Relaxed structures from a DFT study of an adlayer of atomic Si on Si-terminated ZrSi2(021) (axes c < a < b)

They can include metastable forms and reference structures, such as a clean host or a free molecule. Learned potentials proposed many of the starting structures, and made any amorphous part.

A slab (Si37Zr18), relaxed in rev-vdW-DF2 with the first 30 atoms held:
55
Lattice="9.9472 0 0 -3.7619 9.2084 0 0 0 25" pbc="T T F"
Si 2.498 0.55 6
Si 4.559 3.619 6
Si 6.621 6.689 6
Si 7.399 1.712 6.352
Si -0.487 4.781 6.352
Si 1.575 7.851 6.352
Zr 9.669 0.187 7.045
Zr 1.783 3.256 7.045
Zr 3.845 6.326 7.045
Zr 4.782 1.242 7.301
Zr 6.844 4.311 7.301
Zr -1.041 7.381 7.301
Si -0.833 2.787 7.994
Si 1.229 5.856 7.994
Si 3.291 8.926 7.994
Si 2.007 0.879 8.345
Si 4.068 3.949 8.345
Si 6.13 7.018 8.345
Si 5.917 2.707 9.291
Si -1.969 5.777 9.291
Si 0.093 8.846 9.291
Si 8.756 0.8 9.642
Si 0.871 3.869 9.642
Si 2.932 6.939 9.642
Zr 3.141 2.345 10.335
Zr 5.202 5.414 10.335
Zr -2.683 8.484 10.335
Zr 6.14 0.33 10.591
Zr 8.202 3.4 10.591
Zr 0.316 6.469 10.591
Si 0.51 1.878 11.28
Si 2.578 4.956 11.28
Si 4.646 8.015 11.297
Si 5.398 3.058 11.658
Si -2.499 6.133 11.678
Si -0.428 9.193 11.658
Si 7.221 1.828 12.585
Si -0.687 4.916 12.629
Si 1.401 7.972 12.585
Si 2.244 2.947 12.98
Si 4.295 5.988 12.981
Si -3.557 9.107 12.981
Zr 4.544 1.403 13.638
Zr 6.59 4.452 13.655
Zr -1.267 7.563 13.655
Zr -0.407 2.491 13.876
Zr 1.664 5.574 13.876
Zr 3.714 8.641 13.852
Si 1.826 1.042 14.509
Si 3.85 4.055 14.509
Si 5.913 7.165 14.487
Si 7.024 1.957 14.924
Si 1.206 8.105 14.924
Si -0.864 5.035 15.015
Si 7.324 6.216 16.013

A slab (Si37Zr18), relaxed in rev-vdW-DF2 with the first 30 atoms held:
55
Lattice="9.9472 0 0 -3.7619 9.2084 0 0 0 25" pbc="T T F"
Si 2.498 0.55 6
Si 4.559 3.619 6
Si 6.621 6.689 6
Si 7.399 1.712 6.352
Si -0.487 4.781 6.352
Si 1.575 7.851 6.352
Zr 9.669 0.187 7.045
Zr 1.783 3.256 7.045
Zr 3.845 6.326 7.045
Zr 4.782 1.242 7.301
Zr 6.844 4.311 7.301
Zr -1.041 7.381 7.301
Si -0.833 2.787 7.994
Si 1.229 5.856 7.994
Si 3.291 8.926 7.994
Si 2.007 0.879 8.345
Si 4.068 3.949 8.345
Si 6.13 7.018 8.345
Si 5.917 2.707 9.291
Si -1.969 5.777 9.291
Si 0.093 8.846 9.291
Si 8.756 0.8 9.642
Si 0.871 3.869 9.642
Si 2.932 6.939 9.642
Zr 3.141 2.345 10.335
Zr 5.202 5.414 10.335
Zr -2.683 8.484 10.335
Zr 6.14 0.33 10.591
Zr 8.202 3.4 10.591
Zr 0.316 6.469 10.591
Si 0.499 1.875 11.286
Si 2.577 4.968 11.286
Si 4.631 8.025 11.278
Si 5.418 3.046 11.662
Si -2.479 6.12 11.653
Si -0.409 9.179 11.662
Si 7.234 1.83 12.611
Si -0.638 4.883 12.613
Si 1.403 7.959 12.611
Si 2.237 2.952 12.827
Si 4.318 6.065 12.973
Si -3.62 9.056 12.973
Zr 6.642 4.48 13.639
Zr -1.274 7.505 13.639
Zr 4.536 1.408 13.669
Zr -0.353 2.5 13.86
Zr 1.676 5.521 13.86
Zr 3.72 8.637 13.879
Si 1.847 0.797 14.502
Si 4.084 4.128 14.502
Si 5.941 7.145 14.541
Si 7.042 1.972 14.951
Si -0.907 5.063 14.961
Si 1.2 8.083 14.951
Si 2.158 3.005 15.286

A slab (Si40Zr18), relaxed in rev-vdW-DF2 with the first 30 atoms held:
58
Lattice="9.9472 0 0 -3.7619 9.2084 0 0 0 25" pbc="T T F"
Si 2.498 0.55 6
Si 4.559 3.619 6
Si 6.621 6.689 6
Si 7.399 1.712 6.352
Si -0.487 4.781 6.352
Si 1.575 7.851 6.352
Zr 9.669 0.187 7.045
Zr 1.783 3.256 7.045
Zr 3.845 6.326 7.045
Zr 4.782 1.242 7.301
Zr 6.844 4.311 7.301
Zr -1.041 7.381 7.301
Si -0.833 2.787 7.994
Si 1.229 5.856 7.994
Si 3.291 8.926 7.994
Si 2.007 0.879 8.345
Si 4.068 3.949 8.345
Si 6.13 7.018 8.345
Si 5.917 2.707 9.291
Si -1.969 5.777 9.291
Si 0.093 8.846 9.291
Si 8.756 0.8 9.642
Si 0.871 3.869 9.642
Si 2.932 6.939 9.642
Zr 3.141 2.345 10.335
Zr 5.202 5.414 10.335
Zr -2.683 8.484 10.335
Zr 6.14 0.33 10.591
Zr 8.202 3.4 10.591
Zr 0.316 6.469 10.591
Si 0.516 1.881 11.282
Si 2.572 4.953 11.317
Si 4.639 8.023 11.285
Si 5.409 3.072 11.633
Si -0.429 9.176 11.628
Si -2.481 6.111 11.651
Si 7.208 1.837 12.602
Si -0.645 4.898 12.604
Si 1.393 7.964 12.605
Si 2.257 2.943 13.001
Si 4.32 5.996 13.021
Si -3.559 9.082 12.983
Zr 4.537 1.411 13.527
Zr 6.593 4.468 13.645
Zr -1.292 7.54 13.627
Zr -0.42 2.484 13.831
Zr 3.717 8.652 13.838
Zr 1.631 5.583 13.914
Si 1.819 1.035 14.522
Si 3.846 4.098 14.532
Si 5.914 7.205 14.503
Si 7.008 1.935 14.997
Si -0.916 4.894 14.989
Si 1.228 8.248 15.002
Si 3.556 0.688 16.13
Si 5.035 2.773 16.064
Si 7.368 6.276 16.077
Si -0.215 6.819 16.341

A slab (Si40Zr18), relaxed in rev-vdW-DF2 with the first 30 atoms held:
58
Lattice="9.9472 0 0 -3.7619 9.2084 0 0 0 25" pbc="T T F"
Si 2.498 0.55 6
Si 4.559 3.619 6
Si 6.621 6.689 6
Si 7.399 1.712 6.352
Si -0.487 4.781 6.352
Si 1.575 7.851 6.352
Zr 9.669 0.187 7.045
Zr 1.783 3.256 7.045
Zr 3.845 6.326 7.045
Zr 4.782 1.242 7.301
Zr 6.844 4.311 7.301
Zr -1.041 7.381 7.301
Si -0.833 2.787 7.994
Si 1.229 5.856 7.994
Si 3.291 8.926 7.994
Si 2.007 0.879 8.345
Si 4.068 3.949 8.345
Si 6.13 7.018 8.345
Si 5.917 2.707 9.291
Si -1.969 5.777 9.291
Si 0.093 8.846 9.291
Si 8.756 0.8 9.642
Si 0.871 3.869 9.642
Si 2.932 6.939 9.642
Zr 3.141 2.345 10.335
Zr 5.202 5.414 10.335
Zr -2.683 8.484 10.335
Zr 6.14 0.33 10.591
Zr 8.202 3.4 10.591
Zr 0.316 6.469 10.591
Si 0.513 1.882 11.308
Si 2.575 4.948 11.276
Si 4.64 8.023 11.276
Si 5.401 3.05 11.647
Si -2.481 6.123 11.646
Si -0.436 9.202 11.652
Si 7.23 1.84 12.598
Si -0.669 4.889 12.597
Si 1.374 7.986 12.6
Si 2.259 2.931 13
Si 4.308 6.016 12.954
Si -3.559 9.078 12.999
Zr 4.539 1.41 13.635
Zr 6.592 4.481 13.641
Zr -1.289 7.541 13.63
Zr 1.653 5.584 13.823
Zr 3.703 8.637 13.824
Zr -0.42 2.509 13.891
Si 1.788 1.026 14.539
Si 3.844 4.135 14.493
Si 5.875 7.157 14.493
Si 6.982 1.865 14.98
Si -0.786 5.11 14.978
Si 1.207 8.096 14.997
Si 3.21 0.041 16.086
Si 5.185 3.064 16.076
Si -2.565 6.337 16.078
Si 7.51 3.869 16.428

A slab (Si40Zr18), relaxed in rev-vdW-DF2 with the first 30 atoms held:
58
Lattice="9.9472 0 0 -3.7619 9.2084 0 0 0 25" pbc="T T F"
Si 2.498 0.55 6
Si 4.559 3.619 6
Si 6.621 6.689 6
Si 7.399 1.712 6.352
Si -0.487 4.781 6.352
Si 1.575 7.851 6.352
Zr 9.669 0.187 7.045
Zr 1.783 3.256 7.045
Zr 3.845 6.326 7.045
Zr 4.782 1.242 7.301
Zr 6.844 4.311 7.301
Zr -1.041 7.381 7.301
Si -0.833 2.787 7.994
Si 1.229 5.856 7.994
Si 3.291 8.926 7.994
Si 2.007 0.879 8.345
Si 4.068 3.949 8.345
Si 6.13 7.018 8.345
Si 5.917 2.707 9.291
Si -1.969 5.777 9.291
Si 0.093 8.846 9.291
Si 8.756 0.8 9.642
Si 0.871 3.869 9.642
Si 2.932 6.939 9.642
Zr 3.141 2.345 10.335
Zr 5.202 5.414 10.335
Zr -2.683 8.484 10.335
Zr 6.14 0.33 10.591
Zr 8.202 3.4 10.591
Zr 0.316 6.469 10.591
Si 0.514 1.88 11.291
Si 2.571 4.956 11.291
Si 4.634 8.016 11.296
Si 5.399 3.026 11.63
Si -2.479 6.145 11.642
Si -0.416 9.192 11.662
Si 7.218 1.837 12.606
Si -0.686 4.916 12.612
Si 1.397 7.975 12.611
Si 2.238 2.935 12.941
Si 4.306 6.043 12.975
Si -3.577 9.067 12.999
Zr 6.589 4.464 13.531
Zr -1.287 7.558 13.649
Zr 4.527 1.431 13.667
Zr -0.41 2.523 13.84
Zr 1.623 5.578 13.857
Zr 3.711 8.641 13.862
Si 1.767 1.038 14.486
Si 3.843 4.062 14.46
Si 5.909 7.128 14.549
Si 7.075 1.954 14.991
Si -0.919 5.027 15.006
Si 1.231 8.104 15.002
Si 3.261 0.138 16.048
Si 5.605 3.533 16.016
Si 7.019 5.756 16.13
Si 3.305 2.593 16.415

A slab (Si42Zr18), relaxed in rev-vdW-DF2 with the first 30 atoms held:
60
Lattice="9.9472 0 0 -3.7619 9.2084 0 0 0 25" pbc="T T F"
Si 2.498 0.55 6
Si 4.559 3.619 6
Si 6.621 6.689 6
Si 7.399 1.712 6.352
Si -0.487 4.781 6.352
Si 1.575 7.851 6.352
Zr 9.669 0.187 7.045
Zr 1.783 3.256 7.045
Zr 3.845 6.326 7.045
Zr 4.782 1.242 7.301
Zr 6.844 4.311 7.301
Zr -1.041 7.381 7.301
Si -0.833 2.787 7.994
Si 1.229 5.856 7.994
Si 3.291 8.926 7.994
Si 2.007 0.879 8.345
Si 4.068 3.949 8.345
Si 6.13 7.018 8.345
Si 5.917 2.707 9.291
Si -1.969 5.777 9.291
Si 0.093 8.846 9.291
Si 8.756 0.8 9.642
Si 0.871 3.869 9.642
Si 2.932 6.939 9.642
Zr 3.141 2.345 10.335
Zr 5.202 5.414 10.335
Zr -2.683 8.484 10.335
Zr 6.14 0.33 10.591
Zr 8.202 3.4 10.591
Zr 0.316 6.469 10.591
Si 0.514 1.882 11.251
Si 2.575 4.952 11.251
Si 4.637 8.021 11.251
Si 5.436 3.03 11.651
Si -2.449 6.1 11.651
Si -0.387 9.169 11.651
Si 7.25 1.812 12.617
Si -0.635 4.88 12.616
Si 1.427 7.951 12.616
Si 2.251 2.942 12.974
Si 4.313 6.012 12.973
Si -3.572 9.081 12.973
Zr 4.559 1.392 13.618
Zr 6.621 4.462 13.617
Zr -1.264 7.531 13.617
Zr -0.372 2.477 13.805
Zr 1.69 5.546 13.805
Zr 3.752 8.616 13.804
Si 1.899 0.952 14.467
Si 3.96 4.022 14.467
Si 6.023 7.091 14.467
Si 6.859 2.074 15.051
Si -1.026 5.144 15.051
Si 1.036 8.214 15.051
Si 8.61 0.898 15.952
Si 0.723 3.968 15.953
Si 2.785 7.037 15.953
Si 0.805 1.686 16.472
Si 2.866 4.755 16.473
Si 4.929 7.825 16.472

A slab (Si42Zr18), relaxed in rev-vdW-DF2 with the first 30 atoms held:
60
Lattice="9.9472 0 0 -3.7619 9.2084 0 0 0 25" pbc="T T F"
Si 2.498 0.55 6
Si 4.559 3.619 6
Si 6.621 6.689 6
Si 7.399 1.712 6.352
Si -0.487 4.781 6.352
Si 1.575 7.851 6.352
Zr 9.669 0.187 7.045
Zr 1.783 3.256 7.045
Zr 3.845 6.326 7.045
Zr 4.782 1.242 7.301
Zr 6.844 4.311 7.301
Zr -1.041 7.381 7.301
Si -0.833 2.787 7.994
Si 1.229 5.856 7.994
Si 3.291 8.926 7.994
Si 2.007 0.879 8.345
Si 4.068 3.949 8.345
Si 6.13 7.018 8.345
Si 5.917 2.707 9.291
Si -1.969 5.777 9.291
Si 0.093 8.846 9.291
Si 8.756 0.8 9.642
Si 0.871 3.869 9.642
Si 2.932 6.939 9.642
Zr 3.141 2.345 10.335
Zr 5.202 5.414 10.335
Zr -2.683 8.484 10.335
Zr 6.14 0.33 10.591
Zr 8.202 3.4 10.591
Zr 0.316 6.469 10.591
Si 0.514 1.89 11.278
Si 2.571 4.953 11.28
Si 4.632 8.036 11.31
Si 5.426 3.031 11.621
Si -2.452 6.139 11.612
Si -0.401 9.16 11.63
Si 7.218 1.845 12.646
Si -0.632 4.9 12.594
Si 1.426 7.928 12.606
Si 2.238 2.945 12.919
Si 4.311 6.047 12.973
Si -3.611 9.087 12.974
Zr 6.624 4.523 13.532
Zr 4.513 1.354 13.602
Zr -1.302 7.56 13.628
Zr -0.412 2.515 13.832
Zr 1.678 5.539 13.872
Zr 3.688 8.671 13.903
Si 3.99 3.991 14.414
Si 1.794 1.061 14.509
Si 5.891 7.193 14.518
Si -0.838 5.027 14.993
Si 7.105 2.201 15.124
Si 1.198 7.977 15.062
Si 7.261 6.063 16.087
Si -0.834 8.874 16.095
Si 3.607 2.011 16.16
Si 5.849 4.105 16.157
Si 5.622 0.731 16.357
Si 3.462 4.317 16.771

A slab (Si43Zr18), relaxed in rev-vdW-DF2 with the first 30 atoms held:
61
Lattice="9.9472 0 0 -3.7619 9.2084 0 0 0 25" pbc="T T F"
Si 2.498 0.55 6
Si 4.559 3.619 6
Si 6.621 6.689 6
Si 7.399 1.712 6.352
Si -0.487 4.781 6.352
Si 1.575 7.851 6.352
Zr 9.669 0.187 7.045
Zr 1.783 3.256 7.045
Zr 3.845 6.326 7.045
Zr 4.782 1.242 7.301
Zr 6.844 4.311 7.301
Zr -1.041 7.381 7.301
Si -0.833 2.787 7.994
Si 1.229 5.856 7.994
Si 3.291 8.926 7.994
Si 2.007 0.879 8.345
Si 4.068 3.949 8.345
Si 6.13 7.018 8.345
Si 5.917 2.707 9.291
Si -1.969 5.777 9.291
Si 0.093 8.846 9.291
Si 8.756 0.8 9.642
Si 0.871 3.869 9.642
Si 2.932 6.939 9.642
Zr 3.141 2.345 10.335
Zr 5.202 5.414 10.335
Zr -2.683 8.484 10.335
Zr 6.14 0.33 10.591
Zr 8.202 3.4 10.591
Zr 0.316 6.469 10.591
Si 2.575 4.96 11.243
Si 4.63 8.018 11.243
Si 0.514 1.882 11.253
Si 5.44 3.023 11.654
Si -2.442 6.098 11.654
Si -0.393 9.172 11.663
Si 7.244 1.815 12.627
Si -0.64 4.886 12.627
Si 1.417 7.957 12.627
Si 2.257 3 12.918
Si -3.624 9.053 12.918
Si 4.31 6.013 12.979
Zr 6.627 4.457 13.626
Zr 4.541 1.414 13.659
Zr -1.292 7.54 13.658
Zr -0.371 2.476 13.818
Zr 1.681 5.552 13.822
Zr 3.743 8.622 13.822
Si 1.857 0.98 14.258
Si 3.955 4.043 14.461
Si 6 7.088 14.461
Si 6.869 2.079 15.064
Si -1.027 5.133 15.064
Si 1.019 8.222 15.084
Si 2.756 7.057 16.006
Si 8.56 0.906 16.057
Si 0.699 4.011 16.056
Si 2.961 0.242 16.169
Si 0.791 1.696 16.373
Si 2.864 4.769 16.468
Si 4.915 7.823 16.468

A slab (Si43Zr18), relaxed in rev-vdW-DF2 with the first 30 atoms held:
61
Lattice="9.9472 0 0 -3.7619 9.2084 0 0 0 25" pbc="T T F"
Si 2.498 0.55 6
Si 4.559 3.619 6
Si 6.621 6.689 6
Si 7.399 1.712 6.352
Si -0.487 4.781 6.352
Si 1.575 7.851 6.352
Zr 9.669 0.187 7.045
Zr 1.783 3.256 7.045
Zr 3.845 6.326 7.045
Zr 4.782 1.242 7.301
Zr 6.844 4.311 7.301
Zr -1.041 7.381 7.301
Si -0.833 2.787 7.994
Si 1.229 5.856 7.994
Si 3.291 8.926 7.994
Si 2.007 0.879 8.345
Si 4.068 3.949 8.345
Si 6.13 7.018 8.345
Si 5.917 2.707 9.291
Si -1.969 5.777 9.291
Si 0.093 8.846 9.291
Si 8.756 0.8 9.642
Si 0.871 3.869 9.642
Si 2.932 6.939 9.642
Zr 3.141 2.345 10.335
Zr 5.202 5.414 10.335
Zr -2.683 8.484 10.335
Zr 6.14 0.33 10.591
Zr 8.202 3.4 10.591
Zr 0.316 6.469 10.591
Si 0.512 1.883 11.255
Si 2.578 4.953 11.264
Si 4.637 8.018 11.263
Si -0.373 9.16 11.634
Si 5.45 3.045 11.656
Si -2.458 6.081 11.655
Si 7.271 1.801 12.574
Si -0.618 4.865 12.574
Si 1.432 7.947 12.629
Si 2.247 2.948 12.974
Si 4.323 6.005 13.004
Si -3.58 9.083 12.974
Zr 4.534 1.394 13.58
Zr -1.276 7.554 13.579
Zr 6.644 4.447 13.711
Zr -0.391 2.49 13.844
Zr 1.691 5.545 13.823
Zr 3.754 8.614 13.823
Si 1.908 0.945 14.425
Si 3.936 4.005 14.516
Si 6.029 7.119 14.514
Si 6.793 1.947 14.971
Si -0.934 5.256 14.968
Si 0.994 8.242 15.065
Si 8.617 0.947 16.036
Si 0.676 3.942 16.039
Si 2.752 7.06 15.964
Si 0.882 1.634 16.433
Si 7.907 3.601 16.369
Si 2.848 4.773 16.527
Si 4.906 7.832 16.526

A slab (Si44Zr18), relaxed in rev-vdW-DF2 with the first 30 atoms held:
62
Lattice="9.9472 0 0 -3.7619 9.2084 0 0 0 25" pbc="T T F"
Si 2.498 0.55 6
Si 4.559 3.619 6
Si 6.621 6.689 6
Si 7.399 1.712 6.352
Si -0.487 4.781 6.352
Si 1.575 7.851 6.352
Zr 9.669 0.187 7.045
Zr 1.783 3.256 7.045
Zr 3.845 6.326 7.045
Zr 4.782 1.242 7.301
Zr 6.844 4.311 7.301
Zr -1.041 7.381 7.301
Si -0.833 2.787 7.994
Si 1.229 5.856 7.994
Si 3.291 8.926 7.994
Si 2.007 0.879 8.345
Si 4.068 3.949 8.345
Si 6.13 7.018 8.345
Si 5.917 2.707 9.291
Si -1.969 5.777 9.291
Si 0.093 8.846 9.291
Si 8.756 0.8 9.642
Si 0.871 3.869 9.642
Si 2.932 6.939 9.642
Zr 3.141 2.345 10.335
Zr 5.202 5.414 10.335
Zr -2.683 8.484 10.335
Zr 6.14 0.33 10.591
Zr 8.202 3.4 10.591
Zr 0.316 6.469 10.591
Si 4.626 8.027 11.249
Si 0.51 1.879 11.259
Si 2.577 4.956 11.259
Si 5.446 3.028 11.648
Si -2.433 6.09 11.646
Si -0.382 9.159 11.649
Si 7.243 1.811 12.639
Si -0.626 4.876 12.617
Si 1.426 7.955 12.635
Si 2.233 2.956 12.903
Si 4.329 6.059 12.934
Si -3.611 9.049 12.934
Zr 4.521 1.416 13.621
Zr 6.615 4.483 13.617
Zr -1.285 7.531 13.62
Zr -0.375 2.48 13.847
Zr 1.688 5.548 13.847
Zr 3.746 8.62 13.842
Si 1.853 0.963 14.327
Si 3.936 4.054 14.333
Si 6.011 7.097 14.459
Si -1.04 5.153 15.032
Si 6.851 2.116 15.115
Si 1.004 8.201 15.106
Si 8.558 0.899 16.067
Si 2.77 7.082 16.07
Si 0.606 4.047 16.152
Si 3.295 0.652 16.254
Si 4.739 2.8 16.261
Si 0.775 1.741 16.417
Si 2.807 4.758 16.418
Si 4.946 7.815 16.482

A slab (Si44Zr18), relaxed in rev-vdW-DF2 with the first 30 atoms held:
62
Lattice="9.9472 0 0 -3.7619 9.2084 0 0 0 25" pbc="T T F"
Si 2.498 0.55 6
Si 4.559 3.619 6
Si 6.621 6.689 6
Si 7.399 1.712 6.352
Si -0.487 4.781 6.352
Si 1.575 7.851 6.352
Zr 9.669 0.187 7.045
Zr 1.783 3.256 7.045
Zr 3.845 6.326 7.045
Zr 4.782 1.242 7.301
Zr 6.844 4.311 7.301
Zr -1.041 7.381 7.301
Si -0.833 2.787 7.994
Si 1.229 5.856 7.994
Si 3.291 8.926 7.994
Si 2.007 0.879 8.345
Si 4.068 3.949 8.345
Si 6.13 7.018 8.345
Si 5.917 2.707 9.291
Si -1.969 5.777 9.291
Si 0.093 8.846 9.291
Si 8.756 0.8 9.642
Si 0.871 3.869 9.642
Si 2.932 6.939 9.642
Zr 3.141 2.345 10.335
Zr 5.202 5.414 10.335
Zr -2.683 8.484 10.335
Zr 6.14 0.33 10.591
Zr 8.202 3.4 10.591
Zr 0.316 6.469 10.591
Si 2.57 4.966 11.25
Si 0.516 1.888 11.259
Si 4.634 8.02 11.256
Si 5.446 3.014 11.646
Si -2.444 6.096 11.646
Si -0.37 9.171 11.649
Si 7.249 1.799 12.618
Si 1.437 7.947 12.617
Si -0.657 4.904 12.668
Si 2.263 2.997 12.931
Si 4.276 5.981 12.937
Si -3.603 9.083 12.902
Zr 4.538 1.402 13.646
Zr 6.588 4.45 13.604
Zr -1.293 7.575 13.623
Zr -0.386 2.479 13.837
Zr 1.683 5.553 13.839
Zr 3.754 8.611 13.848
Si 1.849 1.01 14.291
Si 6.014 7.094 14.37
Si 3.95 4.039 14.464
Si 6.848 2.081 15.037
Si 1.064 8.21 15.07
Si -1.155 5.16 15.179
Si 0.676 4.038 16.038
Si 8.501 0.969 16.141
Si 2.757 7.03 16.075
Si -0.922 9.202 16.211
Si -2.342 7.062 16.294
Si 0.738 1.721 16.404
Si 4.928 7.873 16.427
Si 2.861 4.738 16.481

A slab (Si44Zr18), relaxed in rev-vdW-DF2 with the first 30 atoms held:
62
Lattice="9.9472 0 0 -3.7619 9.2084 0 0 0 25" pbc="T T F"
Si 2.498 0.55 6
Si 4.559 3.619 6
Si 6.621 6.689 6
Si 7.399 1.712 6.352
Si -0.487 4.781 6.352
Si 1.575 7.851 6.352
Zr 9.669 0.187 7.045
Zr 1.783 3.256 7.045
Zr 3.845 6.326 7.045
Zr 4.782 1.242 7.301
Zr 6.844 4.311 7.301
Zr -1.041 7.381 7.301
Si -0.833 2.787 7.994
Si 1.229 5.856 7.994
Si 3.291 8.926 7.994
Si 2.007 0.879 8.345
Si 4.068 3.949 8.345
Si 6.13 7.018 8.345
Si 5.917 2.707 9.291
Si -1.969 5.777 9.291
Si 0.093 8.846 9.291
Si 8.756 0.8 9.642
Si 0.871 3.869 9.642
Si 2.932 6.939 9.642
Zr 3.141 2.345 10.335
Zr 5.202 5.414 10.335
Zr -2.683 8.484 10.335
Zr 6.14 0.33 10.591
Zr 8.202 3.4 10.591
Zr 0.316 6.469 10.591
Si 0.515 1.897 11.251
Si 2.566 4.946 11.251
Si 4.638 8.015 11.257
Si -0.375 9.173 11.643
Si 5.448 3.034 11.655
Si -2.441 6.099 11.655
Si -0.603 4.847 12.547
Si 7.241 1.819 12.641
Si 1.413 7.951 12.629
Si 4.267 5.957 12.928
Si -3.561 9.141 12.929
Si 2.25 2.935 12.99
Zr 4.55 1.404 13.625
Zr -1.289 7.582 13.633
Zr 6.631 4.489 13.679
Zr -0.391 2.474 13.834
Zr 1.681 5.541 13.829
Zr 3.745 8.586 13.818
Si 5.97 7.114 14.242
Si 1.891 0.968 14.474
Si 3.933 4.01 14.509
Si -0.858 5.265 14.901
Si 6.792 2.041 15.146
Si 1.038 8.261 15.072
Si 8.598 0.887 16.036
Si 0.675 3.935 16.043
Si 7.231 6.485 16.136
Si 2.701 7.038 16.063
Si 4.896 7.783 16.405
Si 0.818 1.635 16.496
Si 7.696 4.027 16.463
Si 2.846 4.747 16.536

A slab (Si46Zr18), relaxed in rev-vdW-DF2 with the first 30 atoms held:
64
Lattice="9.9472 0 0 -3.7619 9.2084 0 0 0 25" pbc="T T F"
Si 2.498 0.55 6
Si 4.559 3.619 6
Si 6.621 6.689 6
Si 7.399 1.712 6.352
Si -0.487 4.781 6.352
Si 1.575 7.851 6.352
Zr 9.669 0.187 7.045
Zr 1.783 3.256 7.045
Zr 3.845 6.326 7.045
Zr 4.782 1.242 7.301
Zr 6.844 4.311 7.301
Zr -1.041 7.381 7.301
Si -0.833 2.787 7.994
Si 1.229 5.856 7.994
Si 3.291 8.926 7.994
Si 2.007 0.879 8.345
Si 4.068 3.949 8.345
Si 6.13 7.018 8.345
Si 5.917 2.707 9.291
Si -1.969 5.777 9.291
Si 0.093 8.846 9.291
Si 8.756 0.8 9.642
Si 0.871 3.869 9.642
Si 2.932 6.939 9.642
Zr 3.141 2.345 10.335
Zr 5.202 5.414 10.335
Zr -2.683 8.484 10.335
Zr 6.14 0.33 10.591
Zr 8.202 3.4 10.591
Zr 0.316 6.469 10.591
Si 0.505 1.888 11.277
Si 2.567 4.956 11.281
Si 4.63 8.027 11.281
Si 5.464 3.018 11.607
Si -2.428 6.079 11.607
Si -0.361 9.151 11.617
Si 1.493 7.906 12.594
Si 7.26 1.802 12.664
Si -0.622 4.875 12.664
Si 2.189 2.987 12.895
Si 4.263 6.045 12.894
Si -3.637 9.122 12.895
Zr 4.52 1.442 13.566
Zr 6.591 4.482 13.575
Zr -1.325 7.548 13.566
Zr -0.377 2.481 13.928
Zr 1.688 5.56 13.943
Zr 3.738 8.612 13.943
Si 1.906 0.947 14.349
Si 3.982 4.02 14.347
Si 6.031 7.071 14.347
Si 0.983 8.249 14.954
Si 6.986 1.99 15.125
Si -0.9 5.058 15.124
Si 3.323 2.171 16.147
Si 5.455 5.244 16.124
Si -2.453 8.381 16.147
Si 5.357 0.855 16.45
Si -0.466 6.995 16.45
Si 0.981 1.569 16.467
Si 7.428 3.919 16.465
Si 3.118 4.625 16.485
Si 5.145 7.642 16.485
Si 2.425 7.28 16.713

A slab (Si46Zr18), relaxed in rev-vdW-DF2 with the first 30 atoms held:
64
Lattice="9.9472 0 0 -3.7619 9.2084 0 0 0 25" pbc="T T F"
Si 2.498 0.55 6
Si 4.559 3.619 6
Si 6.621 6.689 6
Si 7.399 1.712 6.352
Si -0.487 4.781 6.352
Si 1.575 7.851 6.352
Zr 9.669 0.187 7.045
Zr 1.783 3.256 7.045
Zr 3.845 6.326 7.045
Zr 4.782 1.242 7.301
Zr 6.844 4.311 7.301
Zr -1.041 7.381 7.301
Si -0.833 2.787 7.994
Si 1.229 5.856 7.994
Si 3.291 8.926 7.994
Si 2.007 0.879 8.345
Si 4.068 3.949 8.345
Si 6.13 7.018 8.345
Si 5.917 2.707 9.291
Si -1.969 5.777 9.291
Si 0.093 8.846 9.291
Si 8.756 0.8 9.642
Si 0.871 3.869 9.642
Si 2.932 6.939 9.642
Zr 3.141 2.345 10.335
Zr 5.202 5.414 10.335
Zr -2.683 8.484 10.335
Zr 6.14 0.33 10.591
Zr 8.202 3.4 10.591
Zr 0.316 6.469 10.591
Si 0.506 1.889 11.277
Si 2.567 4.955 11.28
Si 4.63 8.027 11.28
Si 5.464 3.019 11.607
Si -2.428 6.079 11.607
Si -0.361 9.151 11.617
Si 1.493 7.905 12.593
Si 7.261 1.802 12.662
Si -0.622 4.877 12.665
Si 2.19 2.988 12.895
Si 4.262 6.044 12.893
Si -3.639 9.124 12.894
Zr 4.521 1.44 13.566
Zr 6.591 4.482 13.575
Zr -1.327 7.549 13.567
Zr -0.377 2.483 13.928
Zr 1.689 5.56 13.944
Zr 3.736 8.613 13.942
Si 6.029 7.071 14.341
Si 1.905 0.949 14.35
Si 3.983 4.019 14.351
Si 0.979 8.248 14.952
Si 6.989 1.992 15.122
Si -0.899 5.061 15.127
Si 3.325 2.172 16.149
Si 5.454 5.242 16.122
Si -2.455 8.384 16.144
Si 5.36 0.854 16.445
Si 0.982 1.571 16.468
Si 7.429 3.92 16.464
Si 3.116 4.624 16.489
Si -0.47 7.001 16.454
Si 5.147 7.64 16.479
Si 2.453 7.325 16.712
